Relaxed structures from a DFT study of these cases:
- an O vacancy with added H near the interface of SiO2 on 4H-SiC(11-20)
- an O vacancy near the interface of SiO2 on 4H-SiC(11-20)

They can include metastable forms and reference structures, such as a clean host or a free molecule. Learned potentials proposed many of the starting structures, and made any amorphous part.

A periodic cell (C80H5O57Si106, charge +1), relaxed in HSE06:
248
Lattice="10.6618 0 0 0 10.0772 0 0.455 0.5969 26.1351" pbc="T T T"
C 8.11 2.109 0.522
Si 2.831 0.166 0.625
C 2.835 2.072 0.572
C 4.551 7.073 0.638
C 6.428 9.51 0.593
Si 8.119 0.213 0.724
Si 4.578 5.177 0.714
C 10.055 7.208 0.738
Si 6.351 7.614 0.66
Si 1.031 2.629 0.753
Si 6.335 2.721 0.762
C 0.943 4.525 0.77
C 6.343 4.593 0.813
Si 9.924 5.322 0.791
C 1.101 9.499 0.761
Si 1.18 7.636 0.905
Si 9.021 2.72 2.135
Si 5.464 0.142 2.153
Si 0.112 0.175 2.224
C 0.125 2.047 2.24
C 5.468 2.029 2.244
Si 3.706 2.662 2.18
C 3.692 4.545 2.229
C 7.273 7.099 2.213
Si 3.731 7.702 2.241
Si 9.04 7.765 2.245
C 3.685 9.604 2.171
C 9.014 9.65 2.226
C 9.03 4.61 2.264
Si 1.92 5.143 2.287
Si 7.252 5.215 2.308
C 1.994 7.02 2.365
Si 2.807 0.162 3.735
C 2.798 2.051 3.72
C 8.138 2.08 3.707
C 1.033 9.599 3.733
C 6.361 9.607 3.71
Si 8.128 0.189 3.761
Si 1.018 2.67 3.784
Si 6.355 2.674 3.775
C 1.021 4.551 3.805
C 6.354 4.563 3.802
Si 4.585 5.19 3.776
Si 9.916 5.202 3.804
C 4.618 7.09 3.757
C 9.922 7.104 3.769
Si 1.039 7.709 3.821
Si 6.384 7.724 3.761
Si 0.136 0.161 5.295
Si 5.467 0.16 5.274
C 0.132 2.049 5.304
C 5.466 2.051 5.298
Si 3.689 2.675 5.281
Si 9.021 2.685 5.283
C 3.692 4.565 5.3
C 9.023 4.572 5.317
Si 1.919 5.193 5.331
Si 7.247 5.199 5.329
C 1.928 7.089 5.33
C 7.259 7.095 5.294
Si 3.704 7.715 5.297
Si 9.028 7.725 5.31
C 3.692 9.604 5.268
C 9.018 9.616 5.284
Si 2.802 0.16 6.82
Si 8.13 0.165 6.829
C 2.798 2.054 6.811
C 8.129 2.058 6.817
Si 1.022 2.677 6.849
Si 6.352 2.679 6.842
C 6.357 4.568 6.849
Si 4.584 5.198 6.842
C 4.59 7.092 6.821
C 9.92 7.097 6.834
Si 6.364 7.72 6.831
C 1.025 9.607 6.825
C 6.355 9.608 6.81
C 1.027 4.566 6.853
Si 9.915 5.201 6.851
Si 1.033 7.719 6.857
C 5.461 2.055 8.371
C 10.79 2.057 8.382
Si 3.684 2.678 8.358
Si 9.016 2.683 8.369
C 3.693 4.566 8.369
C 9.024 4.571 8.372
Si 1.92 5.199 8.389
Si 7.25 5.201 8.382
C 1.924 7.095 8.377
C 7.255 7.096 8.358
Si 3.699 7.717 8.359
Si 9.028 7.722 8.372
C 3.688 9.605 8.351
C 9.018 9.611 8.358
Si 5.463 10.239 8.359
Si 10.793 10.242 8.372
C 2.789 2.05 9.878
C 8.121 2.058 9.9
Si 1.016 2.682 9.931
Si 6.346 2.68 9.918
C 1.032 4.569 9.92
C 6.363 4.569 9.912
Si 4.588 5.197 9.908
Si 9.92 5.202 9.905
C 4.596 7.09 9.875
C 9.927 7.097 9.897
Si 1.035 7.723 9.912
Si 6.369 7.721 9.895
C 1.016 9.614 9.905
C 6.349 9.61 9.892
Si 2.793 10.236 9.895
Si 8.125 10.241 9.898
Si 3.67 2.674 11.411
Si 9.004 2.685 11.441
C 3.698 4.556 11.436
C 9.036 4.572 11.431
Si 7.26 5.201 11.444
C 1.933 7.097 11.435
C 7.284 7.098 11.417
Si 3.707 7.707 11.405
Si 9.053 7.729 11.437
C 3.68 9.596 11.427
C 9.009 9.616 11.427
Si 5.443 10.246 11.43
C 5.445 2.06 11.454
C 10.773 2.074 11.486
Si 1.932 5.204 11.456
Si 10.783 10.252 11.45
C 2.734 2.029 12.885
Si 9.952 5.226 12.945
C 4.653 7.03 12.871
Si 6.386 7.735 12.927
C 8.085 2.042 12.968
Si 1.017 2.718 13.038
Si 6.331 2.681 13.012
C 1.082 4.616 13.024
C 6.38 4.565 12.993
Si 4.6 5.153 12.98
C 9.957 7.108 12.975
Si 1.075 7.739 12.986
C 1 9.615 12.98
C 6.306 9.625 12.959
Si 2.766 10.227 12.962
Si 8.084 10.222 12.96
Si 3.569 2.59 14.407
Si 8.978 2.727 14.415
Si 3.86 7.679 14.366
C 8.988 9.553 14.437
C 5.357 2.039 14.537
C 9.036 4.607 14.45
Si 7.285 5.298 14.471
C 2.078 7.204 14.502
C 7.262 7.157 14.473
Si 9.022 7.698 14.498
C 3.715 9.521 14.456
Si 5.445 10.219 14.548
Si 10.696 10.215 14.482
C 10.723 2.035 14.566
C 3.724 4.494 14.56
Si 1.994 5.324 14.57
H 8.494 9.931 15.34
H 2.875 2.079 15.604
O 4.757 7.265 15.702
O 5.475 2.689 15.832
O 6.428 5.009 15.831
O 0.962 5.06 15.795
O 9.7 6.921 15.821
O 0.56 9.461 15.83
O 3.057 9.478 15.763
O 6.199 9.465 15.8
O 8.46 2.339 15.939
Si 10.018 5.315 15.882
Si 6.291 7.821 15.938
Si 1.785 8.409 15.926
O 0.338 2.435 15.951
Si 4.988 4.276 15.957
Si 9.693 2.813 16.907
O 9.608 4.429 17.187
O 1.667 7.62 17.321
O 4.355 4.588 17.398
O 6.922 7.497 17.404
O 9.699 2.085 18.315
Si 1.716 7.786 18.918
Si 7.141 8.127 18.886
Si 4.539 4.258 18.955
O 8.587 8.869 18.959
O 5.834 9.057 19.132
O 3.293 8.009 19.221
O 4.036 2.773 19.258
O 0.615 8.907 19.327
O 6.095 4.34 19.355
O 3.659 10.407 19.616
O 1.372 6.467 19.803
Si 4.385 9.014 19.836
Si 9.313 2.12 19.875
O 3.695 5.268 19.866
Si 9.822 9.213 19.963
O 7.763 2.468 20.108
O 7.173 7.087 20.118
Si 3.302 1.74 20.221
O 1.72 2.029 20.239
O 9.675 0.665 20.424
Si 6.873 3.701 20.617
O 10.156 3.194 20.734
Si 2.435 5.701 20.762
Si 0.982 2.994 21.296
O 7.732 4.872 21.307
O 1.703 4.428 21.418
O 9.725 8.429 21.372
O 4.586 8.651 21.402
Si 7.157 6.351 21.55
O 5.832 3.236 21.743
O 3.728 1.781 21.78
O 3.005 6.614 21.983
O 5.646 6.357 22.144
Si 4.396 7.36 22.348
Si 5.005 2.212 22.642
O 8.087 7.014 22.699
O 1.022 2.311 22.784
Si 8.969 8.353 22.776
O 5.898 0.925 22.985
O 8.008 9.581 23.163
Si 7.181 0.666 23.917
O 4.377 7.877 23.885
O 10.125 8.248 23.941
O 8.086 2.009 23.956
O 4.529 2.895 24.019
Si 0.869 3.153 24.15
O 10.046 3.77 24.064
O 2.23 4.038 24.348
O 7.604 4.551 24.447
Si 8.651 3.295 24.755
H 1.725 9.81 24.882
Si 3.649 3.666 25.107
Si 3.971 8.325 25.361
Si 10.205 8.865 25.404
O 3.788 9.976 25.433
O 6.477 10.446 25.378
O 4.327 5.087 25.529
Si 7.779 5.782 25.511
O 7.48 7.412 25.473
O 0.971 9.973 25.475
O 0.793 2.436 25.61
O 9.22 10.113 25.561
H 6.023 2.883 25.727
O 9.389 5.649 25.681
O 2.444 7.776 25.672
H 1.917 5.518 26.031

A periodic cell (C80H5O57Si106, net moment 1 μB), relaxed in HSE06:
248
Lattice="10.6618 0 0 0 10.0772 0 0.455 0.5969 26.1351" pbc="T T T"
C 8.142 2.108 0.529
Si 2.851 0.173 0.639
C 2.867 2.086 0.589
C 6.505 9.51 0.596
Si 8.218 0.197 0.701
Si 4.6 5.188 0.724
C 4.58 7.08 0.652
C 10.075 7.235 0.686
Si 6.375 7.616 0.667
Si 1.055 2.615 0.772
Si 6.366 2.718 0.778
C 0.962 4.519 0.776
C 6.362 4.588 0.831
Si 9.958 5.354 0.79
Si 1.169 7.747 0.855
C 1.204 9.57 0.994
Si 9.052 2.737 2.141
Si 5.516 0.147 2.163
Si 3.732 2.675 2.188
C 3.709 4.562 2.241
C 7.303 7.111 2.22
Si 3.742 7.722 2.241
Si 9.082 7.782 2.208
C 3.745 9.622 2.2
C 9.061 9.665 2.248
Si 0.165 0.197 2.306
C 5.497 2.036 2.261
C 0.149 2.071 2.276
C 9.059 4.629 2.275
Si 1.933 5.18 2.278
Si 7.281 5.227 2.314
C 1.991 7.063 2.344
C 2.824 2.067 3.736
C 8.164 2.095 3.72
C 6.399 9.62 3.731
Si 2.842 0.173 3.75
Si 8.164 0.2 3.765
Si 1.045 2.696 3.799
Si 6.382 2.687 3.782
C 1.048 4.578 3.816
C 6.376 4.578 3.814
Si 4.605 5.207 3.779
Si 9.941 5.224 3.807
C 4.638 7.105 3.765
C 9.945 7.125 3.766
Si 1.065 7.732 3.821
Si 6.41 7.736 3.76
C 1.065 9.62 3.825
Si 0.164 0.179 5.336
Si 5.496 0.173 5.282
C 0.155 2.071 5.327
C 5.491 2.066 5.31
Si 3.713 2.69 5.287
Si 9.045 2.703 5.289
C 3.715 4.58 5.312
C 9.046 4.59 5.328
Si 1.943 5.213 5.335
Si 7.27 5.216 5.332
C 1.952 7.106 5.342
C 7.282 7.111 5.303
Si 3.728 7.731 5.3
Si 9.053 7.743 5.303
C 3.724 9.62 5.292
C 9.046 9.634 5.305
Si 2.825 0.175 6.832
Si 8.152 0.181 6.837
C 2.819 2.07 6.824
C 8.15 2.075 6.83
Si 6.373 2.694 6.847
Si 4.605 5.213 6.846
C 4.612 7.107 6.832
C 9.941 7.115 6.842
Si 6.386 7.735 6.834
C 6.379 9.623 6.826
Si 1.042 2.697 6.859
C 1.048 4.584 6.865
C 6.378 4.583 6.859
Si 9.936 5.219 6.855
Si 1.055 7.736 6.862
C 1.049 9.624 6.864
C 0.146 2.074 8.398
C 5.479 2.071 8.382
Si 3.702 2.693 8.363
Si 9.034 2.699 8.376
C 3.712 4.582 8.379
C 9.043 4.587 8.383
Si 1.938 5.215 8.395
Si 7.268 5.217 8.387
C 1.943 7.11 8.391
C 7.274 7.111 8.368
Si 3.718 7.732 8.363
Si 9.047 7.738 8.374
C 3.708 9.62 8.368
C 9.037 9.627 8.374
Si 0.151 10.258 8.39
Si 5.482 10.253 8.366
C 2.804 2.066 9.888
C 8.136 2.073 9.911
Si 1.03 2.698 9.939
Si 6.361 2.695 9.924
C 1.047 4.585 9.931
C 6.378 4.584 9.922
Si 4.603 5.212 9.913
Si 9.935 5.217 9.911
C 4.611 7.105 9.885
C 9.942 7.112 9.907
Si 1.051 7.738 9.919
Si 6.385 7.736 9.898
C 1.031 9.63 9.926
C 6.364 9.625 9.904
Si 2.808 10.251 9.903
Si 8.14 10.256 9.905
Si 3.682 2.688 11.417
Si 9.015 2.699 11.449
C 3.71 4.57 11.444
C 9.048 4.587 11.441
C 1.944 7.112 11.445
C 7.296 7.112 11.423
Si 3.719 7.721 11.408
Si 9.065 7.743 11.442
C 3.692 9.611 11.439
C 9.021 9.63 11.439
Si 5.456 10.26 11.435
C 5.457 2.075 11.463
C 10.785 2.089 11.497
Si 1.944 5.218 11.463
Si 7.272 5.216 11.45
Si 10.795 10.267 11.46
C 2.743 2.043 12.891
C 4.662 7.044 12.875
Si 6.394 7.748 12.927
C 8.095 2.055 12.98
Si 1.026 2.733 13.045
Si 6.34 2.696 13.019
C 1.09 4.63 13.032
C 6.389 4.578 13.001
Si 4.609 5.167 12.985
Si 9.959 5.239 12.954
C 9.965 7.121 12.985
Si 1.083 7.753 12.991
C 1.008 9.629 12.991
C 6.315 9.639 12.965
Si 2.773 10.242 12.968
Si 8.093 10.235 12.967
Si 3.576 2.605 14.41
Si 8.987 2.74 14.429
Si 3.86 7.694 14.363
C 8.995 9.565 14.447
C 5.363 2.054 14.543
C 9.04 4.62 14.462
Si 7.287 5.309 14.48
C 2.082 7.218 14.508
C 7.268 7.168 14.473
Si 9.028 7.709 14.505
C 3.719 9.535 14.462
Si 5.448 10.235 14.548
Si 10.703 10.229 14.487
C 10.732 2.05 14.575
C 3.73 4.508 14.563
Si 1.999 5.337 14.575
H 8.502 9.943 15.35
H 2.885 2.094 15.609
O 4.753 7.276 15.697
O 5.478 2.702 15.84
O 6.423 5.022 15.839
O 0.968 5.073 15.802
O 9.701 6.93 15.831
O 0.567 9.481 15.837
O 3.063 9.488 15.77
O 6.201 9.477 15.798
Si 10.023 5.323 15.893
Si 6.285 7.833 15.923
Si 1.787 8.423 15.931
O 8.474 2.348 15.954
O 0.352 2.443 15.962
Si 4.983 4.288 15.967
Si 9.709 2.815 16.926
O 9.621 4.433 17.198
O 1.64 7.633 17.32
O 4.318 4.593 17.395
O 6.903 7.494 17.378
O 9.726 2.081 18.33
Si 1.646 7.765 18.922
Si 7.052 8.099 18.874
Si 4.474 4.252 18.958
O 8.499 8.819 19.011
O 5.754 9.046 19.095
O 3.923 2.785 19.256
O 6.037 4.278 19.327
O 3.209 8.015 19.251
O 0.521 8.853 19.346
O 3.629 10.411 19.632
O 1.309 6.416 19.759
Si 4.327 9.004 19.846
Si 9.297 2.086 19.884
O 3.656 5.285 19.868
O 6.983 6.997 20.034
Si 9.739 9.156 20.012
O 7.743 2.446 20.058
Si 3.246 1.734 20.246
O 1.659 1.988 20.265
O 9.618 0.621 20.429
Si 6.833 3.654 20.587
O 10.11 3.155 20.774
Si 2.371 5.692 20.752
Si 0.943 2.966 21.329
O 7.646 4.857 21.276
O 1.669 4.403 21.401
O 9.631 8.361 21.409
O 4.555 8.623 21.4
Si 6.956 6.296 21.482
O 5.803 3.168 21.703
O 3.688 1.778 21.798
O 2.868 6.66 21.966
O 5.441 6.233 22.058
Si 4.296 7.338 22.351
O 7.763 7.076 22.615
Si 4.975 2.196 22.659
O 1.021 2.288 22.802
Si 8.789 8.285 22.781
O 5.863 0.915 23.017
O 7.998 9.634 23.137
Si 7.177 0.694 23.923
O 8.069 2.043 23.947
O 4.345 7.866 23.879
O 4.547 2.928 24.018
O 9.743 7.904 24.014
H 1.445 8.981 24.002
O 10.076 3.743 24.094
Si 0.886 3.093 24.191
O 2.237 4.002 24.366
O 7.627 4.563 24.448
O 0.922 9.553 24.563
Si 8.667 3.302 24.773
Si 3.664 3.67 25.131
Si 10.271 8.831 25.222
Si 3.993 8.348 25.38
O 6.534 10.458 25.394
O 4.343 5.096 25.539
Si 7.795 5.779 25.531
O 7.452 7.389 25.48
O 3.894 9.985 25.494
O 0.821 2.38 25.648
O 9.379 10.144 25.553
H 6.047 2.885 25.744
O 9.397 5.614 25.718
O 2.498 7.769 25.711
H 1.939 5.519 26.041

A periodic cell (C80H5O57Si106, charge -1), relaxed in HSE06:
248
Lattice="10.6618 0 0 0 10.0772 0 0.455 0.5969 26.1351" pbc="T T T"
C 8.142 2.112 0.525
Si 2.752 0.133 0.648
C 2.841 2.076 0.591
C 6.52 9.509 0.589
Si 8.242 0.194 0.692
Si 4.595 5.189 0.731
C 4.575 7.077 0.66
C 10.084 7.238 0.693
Si 6.368 7.616 0.664
Si 1.04 2.62 0.778
Si 6.366 2.714 0.779
C 0.96 4.524 0.786
C 6.358 4.584 0.838
Si 9.963 5.37 0.789
Si 1.167 7.804 0.892
C 1.105 9.577 0.881
Si 9.058 2.731 2.138
Si 5.507 0.139 2.153
Si 3.72 2.663 2.177
C 3.706 4.553 2.245
C 7.301 7.109 2.22
Si 3.734 7.725 2.245
Si 9.087 7.787 2.196
C 3.744 9.621 2.199
Si 0.197 0.156 2.252
C 5.492 2.031 2.259
C 0.146 2.057 2.279
C 9.059 4.627 2.277
Si 1.931 5.186 2.281
Si 7.282 5.226 2.314
C 9.061 9.663 2.252
C 1.995 7.053 2.364
Si 2.833 0.161 3.741
C 2.821 2.06 3.739
C 8.16 2.092 3.722
C 6.399 9.619 3.733
Si 8.167 0.195 3.756
Si 1.039 2.685 3.791
Si 6.379 2.682 3.776
C 1.045 4.569 3.821
C 6.374 4.574 3.817
Si 4.602 5.204 3.775
Si 9.941 5.224 3.802
C 4.639 7.101 3.772
C 9.944 7.123 3.769
Si 1.067 7.738 3.82
Si 6.409 7.736 3.755
C 1.057 9.622 3.836
Si 0.165 0.174 5.33
Si 5.494 0.168 5.274
C 0.152 2.067 5.332
C 5.488 2.062 5.312
Si 3.709 2.684 5.279
Si 9.043 2.699 5.283
C 3.713 4.575 5.315
C 9.044 4.587 5.331
Si 1.94 5.21 5.33
Si 7.269 5.213 5.328
C 7.281 7.108 5.306
Si 3.726 7.728 5.297
Si 9.053 7.742 5.297
C 3.722 9.616 5.296
C 9.045 9.631 5.309
C 1.95 7.102 5.352
Si 2.823 0.171 6.827
Si 8.152 0.177 6.831
C 2.817 2.066 6.827
C 8.147 2.072 6.833
Si 6.371 2.69 6.842
Si 4.602 5.21 6.842
C 4.611 7.104 6.838
C 9.94 7.112 6.846
Si 6.385 7.732 6.829
C 6.377 9.62 6.829
Si 1.04 2.693 6.855
C 1.047 4.581 6.87
C 6.376 4.58 6.862
Si 9.935 5.216 6.851
Si 1.055 7.734 6.861
C 1.046 9.622 6.874
C 5.477 2.068 8.384
C 10.806 2.071 8.402
Si 3.7 2.689 8.359
Si 9.032 2.696 8.371
C 3.711 4.579 8.382
C 9.042 4.584 8.386
Si 1.937 5.213 8.393
Si 7.267 5.214 8.383
C 1.942 7.108 8.397
C 7.273 7.108 8.372
Si 3.718 7.729 8.361
Si 9.047 7.736 8.371
C 3.707 9.618 8.372
C 9.035 9.625 8.378
Si 5.481 10.25 8.361
Si 0.15 10.255 8.389
C 2.803 2.063 9.891
C 8.135 2.071 9.914
Si 1.029 2.695 9.937
Si 6.36 2.693 9.921
C 1.046 4.583 9.935
C 6.377 4.581 9.924
Si 4.602 5.209 9.91
Si 9.934 5.215 9.908
C 4.611 7.102 9.889
C 9.942 7.11 9.911
Si 1.051 7.736 9.919
Si 6.385 7.733 9.896
C 1.031 9.627 9.932
C 6.364 9.623 9.907
Si 2.808 10.248 9.901
Si 8.14 10.253 9.903
Si 3.681 2.686 11.415
Si 9.015 2.697 11.447
C 3.71 4.568 11.447
C 9.048 4.585 11.444
Si 7.272 5.214 11.448
C 7.297 7.11 11.427
Si 3.719 7.719 11.409
Si 9.066 7.741 11.441
C 3.692 9.609 11.442
C 9.021 9.628 11.442
Si 5.456 10.258 11.434
C 5.457 2.072 11.466
C 10.784 2.087 11.501
Si 1.944 5.216 11.462
C 1.945 7.11 11.45
Si 10.795 10.265 11.46
C 2.742 2.041 12.894
C 4.662 7.042 12.88
Si 6.396 7.746 12.929
C 8.094 2.053 12.981
Si 1.026 2.731 13.046
Si 6.34 2.693 13.017
C 1.091 4.629 13.035
C 6.389 4.577 13.003
Si 4.609 5.165 12.985
Si 9.96 5.237 12.953
C 9.966 7.119 12.987
Si 1.085 7.751 12.993
C 1.009 9.627 12.995
C 6.315 9.637 12.967
Si 2.775 10.239 12.968
Si 8.094 10.233 12.967
Si 3.577 2.604 14.41
Si 8.986 2.739 14.426
Si 3.863 7.693 14.368
C 8.995 9.563 14.448
C 5.364 2.052 14.543
C 9.041 4.618 14.462
Si 7.288 5.308 14.48
C 2.084 7.217 14.514
C 7.269 7.168 14.477
Si 9.03 7.707 14.505
C 3.72 9.534 14.464
Si 5.45 10.233 14.548
Si 10.703 10.227 14.487
C 10.73 2.048 14.577
C 3.731 4.506 14.566
Si 2 5.336 14.577
H 8.503 9.94 15.351
H 2.888 2.095 15.612
O 4.759 7.279 15.704
O 5.481 2.7 15.841
O 6.427 5.02 15.84
O 0.968 5.07 15.804
O 9.703 6.926 15.832
O 0.568 9.481 15.839
O 3.064 9.49 15.773
O 6.203 9.479 15.8
Si 10.024 5.32 15.893
Si 6.292 7.835 15.931
Si 1.788 8.424 15.935
O 8.468 2.347 15.95
O 0.345 2.439 15.967
Si 4.987 4.286 15.968
Si 9.7 2.811 16.927
O 9.618 4.43 17.198
O 1.641 7.642 17.327
O 4.326 4.592 17.396
O 6.92 7.503 17.384
O 9.7 2.073 18.328
Si 1.654 7.782 18.93
Si 7.068 8.087 18.893
Si 4.484 4.266 18.964
O 8.515 8.802 19.049
O 5.773 9.036 19.109
O 3.212 8.056 19.25
O 3.879 2.826 19.277
O 6.05 4.255 19.319
O 0.527 8.861 19.36
O 3.694 10.445 19.627
O 1.33 6.425 19.756
Si 9.297 2.089 19.892
O 3.698 5.34 19.855
Si 4.345 9.018 19.862
O 6.989 6.973 20.038
O 7.744 2.442 20.085
Si 9.752 9.156 20.052
Si 3.249 1.74 20.263
O 1.655 1.946 20.275
O 9.624 0.628 20.438
Si 6.827 3.65 20.604
O 10.128 3.172 20.743
Si 2.401 5.701 20.744
Si 0.954 2.963 21.32
O 1.713 4.386 21.347
O 7.641 4.852 21.29
O 4.553 8.629 21.412
Si 6.971 6.3 21.504
O 9.678 8.38 21.458
O 5.773 3.178 21.698
O 3.682 1.777 21.813
O 2.88 6.661 21.966
O 5.457 6.254 22.078
Si 4.3 7.348 22.377
O 7.805 7.078 22.612
Si 4.969 2.2 22.678
O 1.016 2.319 22.797
Si 8.815 8.298 22.832
O 5.875 0.929 23.013
O 7.992 9.644 23.117
H 1.155 8.954 23.586
Si 7.19 0.705 23.925
O 8.072 2.062 23.932
O 4.335 7.864 23.897
O 4.541 2.934 24.028
O 10.056 3.78 24.043
O 9.736 7.937 24.082
Si 0.873 3.143 24.181
O 2.243 4.026 24.343
O 0.964 9.518 24.337
O 7.615 4.572 24.448
Si 8.67 3.319 24.768
Si 3.648 3.667 25.147
Si 10.386 8.914 25.232
Si 3.96 8.354 25.4
O 6.55 10.465 25.388
O 4.342 5.089 25.547
Si 7.791 5.78 25.54
O 7.43 7.38 25.474
O 3.903 9.984 25.516
O 9.405 10.182 25.525
O 0.773 2.461 25.635
H 6.044 2.885 25.746
O 9.391 5.603 25.727
O 2.487 7.763 25.753
H 1.942 5.53 26.057
